Relaxed point defects in Cs2Zn2O3 (C2/m)

Each is one defect in a periodic cell, named by the atoms that it adds and removes. Nearby atoms may have rearranged, and its site needn't be the most stable one. Unless it was free, the lattice is the bulk crystal's, which may come from another functional.

One O vacancy (Cs16O23Zn16, charge +2), loosely relaxed in r2SCAN:
55
Lattice="4.1956 -7.1313 -6.4931 -4.1956 -7.1313 6.4931 -11.2903 0 0.0414" pbc="T T T"
O -7.125 -7.131 -6.358
Zn -5.257 -7.132 -5.936
O 1.009 -7.133 -5.312
Cs -7.809 -8.941 -4.278
Cs -1.969 -7.131 -4.344
Cs -7.809 -5.326 -4.276
Cs -4.895 -10.72 -2.279
Cs -4.845 -7.132 -2.303
Cs -4.895 -3.543 -2.279
Cs 0.621 -8.952 -2.042
Cs 0.616 -5.306 -2.045
O -2.514 -12.476 -1.178
O -8.269 -10.829 -1.209
O -2.455 -8.912 -1.205
O -2.456 -5.347 -1.206
O -8.273 -3.425 -1.213
O -2.513 -1.784 -1.178
Zn -7.518 -12.552 -0.421
Zn -1.881 -10.704 -0.442
Zn -1.84 -7.131 -0.445
Zn -7.344 -4.831 -0.358
Zn -1.881 -3.558 -0.44
Zn -7.518 -1.705 -0.421
Zn -7.348 -9.421 -0.348
O -5.629 -8.852 -0.154
O -5.632 -5.415 -0.155
O -5.662 -12.401 -0.021
O -5.663 -1.868 -0.022
O -11.332 -10.695 0.141
O -11.256 -7.13 0.107
O -11.33 -3.569 0.141
Zn -3.774 -8.908 0.41
Zn -3.776 -5.356 0.408
Zn -3.799 -12.466 0.451
Zn -9.489 -10.808 0.514
Zn -9.488 -3.457 0.513
Zn -3.799 -1.798 0.451
Zn -9.477 -7.13 0.713
O -8.711 -8.884 0.993
O -8.704 -5.381 0.984
O -3.168 -7.132 1.138
O -3.184 -10.672 1.179
O -3.187 -3.594 1.177
O -8.756 -12.481 1.277
O -8.755 -1.783 1.275
Cs -6.277 -7.131 2.075
Cs -6.112 -10.741 2.272
Cs -12.07 -8.933 2.293
Cs -12.068 -5.333 2.293
Cs -6.106 -3.526 2.273
Cs -3.627 -8.882 4.38
Cs -9.182 -7.131 4.393
Cs -3.628 -5.379 4.381
O -12.424 -7.129 5.359
Zn -6.08 -7.131 6.059

One Cs vacancy (Cs15O24Zn16, charge -1), loosely relaxed in r2SCAN:
55
Lattice="4.1956 -7.1313 -6.4931 -4.1956 -7.1313 6.4931 -11.2903 0 0.0414" pbc="T T T"
Zn -5.223 -7.133 -6.044
O 1.104 -7.136 -5.274
Cs -7.66 -8.87 -4.267
Cs -7.662 -5.401 -4.269
Cs -2.52 -7.129 -4.041
Cs 0.647 -8.892 -2.195
Cs 0.642 -5.377 -2.197
Cs -4.963 -10.498 -2.133
Cs -4.958 -3.769 -2.141
O -2.512 -12.491 -1.178
O -8.138 -10.675 -1.197
O -2.463 -8.928 -1.171
O -8.217 -7.13 -1.184
O -2.47 -5.338 -1.166
O -8.137 -3.587 -1.198
O -2.511 -1.777 -1.179
Zn -7.485 -12.475 -0.461
Zn -7.478 -8.863 -0.48
Zn -1.862 -7.133 -0.474
Zn -7.477 -5.398 -0.481
Zn -7.489 -1.788 -0.465
Zn -1.866 -10.721 -0.439
Zn -1.865 -3.548 -0.44
O -5.643 -12.486 0.036
O -11.279 -10.705 0.028
O 0.004 -7.132 -0.005
O -11.277 -3.559 0.025
O -5.649 -1.778 0.036
O -5.668 -8.94 0.11
O -5.666 -5.33 0.111
Zn -3.795 -8.853 0.414
Zn -3.795 -5.413 0.428
Zn -3.786 -12.495 0.497
Zn -9.405 -10.666 0.457
Zn -9.428 -7.133 0.496
Zn -9.403 -3.598 0.458
Zn -3.791 -1.773 0.493
O -8.781 -12.468 1.154
O -3.132 -10.694 1.194
O -8.767 -8.909 1.204
O -3.095 -7.137 1.222
O -8.767 -5.359 1.204
O -3.133 -3.572 1.194
O -8.783 -1.797 1.155
Cs -6.275 -10.715 2.167
Cs -11.925 -8.923 2.178
Cs -6.324 -7.143 2.223
Cs -11.929 -5.339 2.178
Cs -6.283 -3.544 2.172
Cs -3.556 -8.926 4.323
Cs -3.553 -5.332 4.328
Cs -9.181 -7.138 4.381
O -12.353 -7.13 5.285
Zn -6.058 -7.135 6.045
O -4.184 -7.133 6.46

One Zn vacancy (Cs16O24Zn15, charge -2), relaxed in r2SCAN:
55
Lattice="4.1956 -7.1313 -6.4931 -4.1956 -7.1313 6.4931 -11.2903 0 0.0414" pbc="T T T"
O 0.986 -7.126 -5.283
Cs -7.41 -8.849 -4.538
Cs -7.46 -5.391 -4.528
Cs -2.193 -7.133 -4.239
Cs 0.849 -8.933 -2.364
Cs 0.821 -5.331 -2.349
Cs -5.108 -10.709 -2.083
Cs -5.02 -7.128 -2.114
Cs -5.106 -3.546 -2.082
O -2.674 -12.403 -1.2
O -8.147 -10.643 -1.184
O -2.576 -8.893 -1.205
O -8.11 -7.131 -1.224
O -2.567 -5.354 -1.198
O -8.139 -3.62 -1.189
O -2.672 -1.849 -1.197
Zn -1.884 -10.673 -0.501
Zn -1.854 -7.128 -0.527
Zn -1.876 -3.569 -0.487
Zn -7.488 -8.901 -0.445
Zn -7.482 -5.366 -0.447
Zn -7.638 -12.592 -0.257
Zn -7.633 -1.672 -0.26
O 0.012 -7.131 -0.159
O 0.005 -10.603 -0.115
O 0.016 -3.654 -0.115
O -5.706 -12.454 0.146
O -5.645 -8.872 0.096
O -5.639 -5.384 0.095
O -5.701 -1.803 0.146
Zn -9.447 -7.133 0.421
Zn -3.83 -12.442 0.526
Zn -9.403 -10.574 0.477
Zn -3.776 -8.896 0.505
Zn -3.77 -5.361 0.507
Zn -9.392 -3.695 0.475
Zn -3.825 -1.812 0.531
O -3.098 -10.668 1.211
O -8.771 -8.816 1.224
O -3.064 -7.13 1.201
O -8.765 -5.453 1.221
O -3.091 -3.588 1.215
O -8.674 -12.131 1.39
O -8.66 -2.139 1.387
Cs -11.938 -8.91 2.163
Cs -11.946 -5.337 2.172
Cs -6.333 -10.676 2.291
Cs -6.355 -7.131 2.282
Cs -6.326 -3.59 2.29
Cs -3.412 -8.851 4.424
Cs -9.33 -7.128 4.441
Cs -3.419 -5.408 4.434
O -12.16 -7.131 5.204
Zn -6.235 -7.126 5.969
O -4.41 -7.132 6.29

One interstitial O atom (Cs16O25Zn16, charge -2), loosely relaxed in r2SCAN:
57
Lattice="4.1956 -7.1313 -6.4931 -4.1956 -7.1313 6.4931 -11.2903 0 0.0414" pbc="T T T"
O -7.117 -7.183 -6.275
Zn -5.22 -7.176 -5.9
O 1.053 -7.161 -5.251
Cs -7.815 -8.969 -4.306
Cs -2.044 -7.155 -4.287
Cs -7.692 -5.347 -4.204
Cs 0.557 -9.021 -2.199
Cs -4.909 -7.114 -2.158
Cs 0.703 -5.351 -2.232
Cs -5.088 -10.716 -2.12
Cs -4.918 -3.574 -2.148
O -2.225 -5.351 -1.702
O -2.486 -8.979 -1.286
O -2.49 -1.714 -1.276
O -8.193 -7.152 -1.19
O -8.183 -3.547 -1.189
O -2.557 -12.48 -1.064
O -8.101 -10.67 -1.043
Zn -1.875 -7.026 -0.666
Zn -1.882 -3.684 -0.665
Zn -1.855 -10.71 -0.463
Zn -7.491 -8.86 -0.412
Zn -7.507 -5.357 -0.45
Zn -7.495 -1.826 -0.411
Zn -7.493 -12.473 -0.332
O -5.638 -5.353 -0.233
O -0.022 -7.151 -0.092
O -0.024 -3.549 -0.087
O -5.616 -8.918 -0.021
O -5.62 -1.77 -0.017
O -5.628 -12.473 0.072
O -11.315 -10.643 0.209
Zn -3.743 -8.892 0.414
Zn -9.475 -3.576 0.445
Zn -3.744 -1.803 0.417
Zn -3.765 -12.476 0.544
Zn -9.477 -7.135 0.455
Zn -9.421 -10.646 0.581
O -3.026 -7.137 0.931
O -3.03 -3.567 0.93
Zn -4.067 -5.359 0.95
O -3.14 -10.663 1.237
O -8.814 -8.879 1.239
O -8.832 -5.353 1.154
O -8.82 -1.821 1.231
O -8.789 -12.477 1.283
Cs -12.124 -5.362 2.075
Cs -6.244 -10.664 2.21
Cs -12.018 -8.85 2.184
Cs -6.464 -7.169 2.282
Cs -6.46 -3.531 2.269
O -4.701 -5.347 2.717
Cs -3.639 -8.803 4.314
Cs -9.281 -7.105 4.379
Cs -3.265 -5.359 4.683
O -12.293 -7.147 5.449
Zn -6.049 -7.117 6.042

One interstitial Zn atom (Cs16O24Zn17, charge +2), relaxed in r2SCAN:
57
Lattice="4.1956 -7.1313 -6.4931 -4.1956 -7.1313 6.4931 -11.2903 0 0.0414" pbc="T T T"
Zn -5.168 -7.101 -6.047
O 1.045 -7.088 -5.235
Cs -2.162 -7.12 -4.319
Cs -7.674 -5.34 -4.231
Cs -7.939 -8.916 -3.673
Cs 0.624 -5.338 -2.222
Cs -4.96 -10.691 -2.12
Cs 0.308 -8.912 -2.108
Cs -4.971 -7.134 -2.115
Cs -5.006 -3.591 -2.047
O -2.615 -12.388 -1.169
O -8.147 -10.688 -1.236
O -8.152 -7.144 -1.227
O -2.611 -5.438 -1.153
O -8.143 -3.567 -1.195
O -2.53 -8.911 -1.11
O -2.281 -1.781 -0.97
Zn -7.5 -12.459 -0.487
Zn -7.511 -5.371 -0.467
Zn -7.483 -1.782 -0.465
Zn -1.887 -10.68 -0.385
Zn -7.498 -8.92 -0.412
Zn -1.891 -7.146 -0.367
Zn -2.012 -3.795 -0.363
Zn -0.391 -1.779 -0.206
O -0.007 -10.775 -0.032
O -0.012 -7.063 -0.018
O -0.04 -3.561 -0.012
O -5.614 -1.78 0.043
O -5.674 -12.455 0.063
O -5.656 -8.916 0.06
O -5.679 -5.378 0.063
Zn -9.416 -10.73 0.391
Zn -9.418 -7.117 0.392
Zn -3.808 -8.914 0.487
Zn -9.373 -3.595 0.469
Zn -3.851 -12.388 0.576
Zn -3.859 -5.444 0.583
Zn -3.765 -1.773 0.58
O -8.802 -8.923 1.139
O -8.869 -1.78 1.121
O -8.794 -12.485 1.158
O -8.802 -5.353 1.169
O -3.122 -10.675 1.287
O -3.135 -7.158 1.298
O -3.172 -3.604 1.267
Cs -11.522 -8.919 2.102
Cs -6.377 -10.694 2.213
Cs -6.383 -7.142 2.216
Cs -6.351 -3.576 2.172
Cs -11.859 -5.367 2.27
Cs -3.138 -8.915 3.71
Cs -3.569 -5.356 4.247
Cs -9.201 -7.108 4.437
O -12.32 -7.131 5.279
Zn -6.197 -6.895 6.108
O -4.224 -7.129 6.451

Zn in place of one Cs atom (Cs15O24Zn17, charge +1), relaxed in r2SCAN:
56
Lattice="4.1956 -7.1313 -6.4931 -4.1956 -7.1313 6.4931 -11.2903 0 0.0414" pbc="T T T"
Zn -5.263 -7.127 -5.986
O 1.08 -7.134 -5.298
Cs -7.716 -8.886 -4.243
Cs -7.727 -5.373 -4.242
Cs -2.56 -7.129 -3.951
Cs -4.898 -10.616 -2.262
Cs -4.896 -3.655 -2.261
Cs 0.605 -8.924 -2.19
Cs 0.594 -5.336 -2.184
O -2.538 -12.513 -1.229
O -8.217 -10.77 -1.19
O -2.416 -8.937 -1.208
O -2.426 -5.33 -1.199
O -8.219 -3.488 -1.189
O -2.535 -1.752 -1.229
O -7.862 -7.128 -1.105
Zn -5.856 -7.13 -0.663
Zn -1.859 -10.777 -0.478
Zn -1.813 -7.133 -0.505
Zn -1.864 -3.491 -0.477
Zn -7.512 -12.519 -0.405
Zn -7.599 -9.102 -0.445
Zn -7.595 -5.153 -0.44
Zn -7.515 -1.739 -0.404
O -5.616 -8.87 -0.121
O -5.616 -5.392 -0.115
O -5.665 -12.422 0.026
O -0.012 -10.714 0.003
O -11.217 -7.13 0.006
O -0.015 -3.548 0.004
O -5.667 -1.839 0.029
Zn -3.674 -8.929 0.404
Zn -3.677 -5.339 0.419
Zn -3.812 -12.53 0.458
Zn -9.469 -10.762 0.52
Zn -9.375 -7.128 0.523
Zn -9.472 -3.498 0.518
Zn -3.813 -1.736 0.46
O -3.165 -10.705 1.146
O -3.158 -7.136 1.126
O -8.784 -12.483 1.236
O -8.75 -8.929 1.198
O -8.746 -5.331 1.198
O -3.169 -3.56 1.151
O -8.794 -1.777 1.235
Cs -6.154 -10.698 2.132
Cs -6.155 -3.559 2.139
Cs -11.943 -8.933 2.172
Cs -11.941 -5.331 2.172
Cs -6.469 -7.131 2.564
Cs -3.512 -8.906 4.331
Cs -3.516 -5.351 4.333
Cs -9.407 -7.133 4.448
O -12.389 -7.129 5.342
Zn -6.06 -7.133 6.049
O -4.207 -7.129 6.492
